Relaxed structures from a DFT study of interstitial O in amorphous In2O3

They can include metastable forms and reference structures, such as a clean host or a free molecule. Learned potentials proposed many of the starting structures, and made any amorphous part.

A periodic cell (In72O109, charge -2), relaxed in HSE06:
181
Lattice="13.4645 0 0 0 13.4645 0 0 0 13.4645" pbc="T T T"
O 0.585 4.335 0.049
O 2.714 1.958 0.218
In 7.051 0.096 0.275
In 7.778 5.112 0.341
In 13.432 6.484 0.324
In 0.814 0.782 0.385
O 8.455 1.664 0.389
In 4.817 3.058 0.475
O 11.49 5.589 0.483
O 4.19 7.875 0.549
In 3.828 0.014 0.598
O 5.548 11.993 0.635
In 10.51 1.039 0.652
In 10.403 7.596 0.7
In 8.815 10.651 0.745
O 12.342 13.353 0.683
In 3.314 6.019 0.886
In 6.31 7.807 0.92
O 1.961 12.572 1.014
O 12.389 8.048 1.157
O 11.604 2.767 1.322
O 8.481 6.949 1.319
O 9.869 12.508 1.32
O 5.964 5.746 1.417
O 13.027 10.856 1.684
O 10.07 9.429 1.789
O 3.455 4.141 1.91
O 2.053 9.249 1.901
O 1.351 5.999 2.005
In 1.293 3.847 2.064
O 8.91 4.335 2.114
O 7.191 0.421 2.349
O 0.822 1.804 2.33
O 5.996 2.984 2.252
In 11.082 4.633 2.26
In 11.671 12.206 2.432
In 8.115 2.471 2.513
O 3.98 0.784 2.575
O 5.828 9.04 2.562
In 5.88 11.123 2.566
In 1.688 11.234 2.576
O 7.963 11.059 2.741
O 10.004 1.333 2.897
In 12.644 9.126 2.858
In 3.846 8.789 2.974
O 3.794 6.649 3.143
In 5.174 4.908 3.159
O 3.822 10.967 3.167
In 12.234 1.929 3.309
O 12.921 4.094 3.252
In 8.497 6.287 3.326
In 8.844 12.985 3.263
O 10.551 6.185 3.514
In 5.653 1.213 3.726
O 12.647 13.421 3.715
In 2.337 1.246 3.812
In 9.342 9.711 3.836
In 1.854 6.803 3.881
O 10.378 11.638 4.023
O 0.076 7.758 4.194
O 0.287 10.622 4.23
O 1.96 12.71 4.15
O 6.912 5.508 4.271
O 5.889 12.468 4.261
O 8.179 8.092 4.351
O 11.214 9.016 4.365
O 7.355 2.176 4.505
O 1.929 3.121 4.553
O 2.723 8.689 4.837
In 3.874 12.183 4.921
O 4.873 3.984 5.017
In 11.555 7.136 5.136
In 0.111 4.002 5.333
In 0.1 12.474 5.331
O 4.225 0.84 5.352
O 12.228 2.425 5.354
O 8.576 13.199 5.386
O 1.656 5.557 5.584
In 6.89 4.034 5.702
O 5.665 10.032 5.657
In 0.741 9.277 5.756
In 6.952 8.425 5.937
In 6.931 11.743 5.916
O 8.951 3.709 5.972
In 3.144 4.004 6.047
O 12.136 5.332 6.026
O 8.54 10.457 6.049
In 10.175 11.997 6.11
O 1.077 0.529 6.412
In 8.629 1.616 6.355
O 5.203 7.401 6.605
In 3.956 9.157 6.595
O 10.11 7.176 6.735
O 11.932 12.976 6.668
In 10.78 4.018 6.759
O 13.02 7.854 6.803
O 3.372 11.426 6.763
O 6.676 2.367 7.097
O 0.529 10.992 7.18
In 12.789 1.457 7.296
In 4.928 1.14 7.372
O 10.593 2.073 7.403
In 1.326 6.557 7.397
O 2.047 8.522 7.382
O 0.251 3.458 7.533
O 3.592 2.732 7.572
O 10.776 10.741 7.609
O 6.092 12.642 7.582
O 7.009 5.155 7.658
O 3.141 5.43 7.878
O 7.74 8.308 7.866
In 1.906 12.749 7.891
O 8.754 0.373 8.074
In 8.665 6.439 8.054
In 5.179 6.164 8.245
In 11.645 7.159 8.201
In 9.159 9.74 8.311
O 10.591 5.233 8.576
O 4.58 9.582 8.572
In 12.313 11.72 8.557
O 3.694 0.079 8.741
In 4.564 11.596 8.739
In 6.918 3.251 8.978
O 0 6.259 8.984
In 1.273 9.627 8.995
O 0.196 13.345 8.952
In 3.2 3.781 9.286
In 10.11 1.373 9.365
In 13.065 4.112 9.407
O 10.483 8.389 9.407
In 7.345 13.067 9.391
O 12.182 2.154 9.465
O 2.406 11.291 9.512
O 6.062 1.398 9.563
O 5.272 4.313 9.648
O 8.569 11.228 9.689
O 12.891 10.064 9.799
O 8.798 3.189 9.911
O 8.399 6.364 10.127
O 11.199 13.014 10.063
O 4.879 6.773 10.189
O 2.251 8.239 10.22
In 4.383 8.723 10.431
O 1.508 4.58 10.47
O 5.704 12.214 10.516
In 9.915 5.036 10.625
O 3.184 2.372 10.748
In 12.91 0.689 10.774
In 4.521 0.772 10.825
O 8.663 0.558 10.893
In 1.079 6.694 10.886
O 6.419 9.257 10.857
O 11.909 4.618 11.05
In 11.563 8.934 11.135
In 9.666 12.111 11.223
In 7.92 7.992 11.441
In 5.496 5.28 11.552
In 2.197 11.569 11.562
O 12.823 7.41 11.78
In 8.606 2.51 11.965
O 3.889 10.065 12.019
O 0.456 12.794 11.986
O 3.44 13.041 12.057
O 10.762 1.901 12.196
O 0.19 2.068 12.208
In 2.014 3.317 12.213
O 9.846 8.171 12.237
In 6.037 10.822 12.202
O 11.066 10.8 12.194
O 9.3 4.428 12.509
O 6.79 6.634 12.537
O 1.034 10.162 12.532
O 6.586 3.737 12.607
O 3.841 4.626 12.712
O 8.03 11.962 12.701
In 12.072 3.537 12.814
O 1.861 6.938 12.893
O 5.405 1.177 13.036
In 12.873 11.369 13.099
In 2.508 8.939 13.312
O 7.25 9.453 13.436
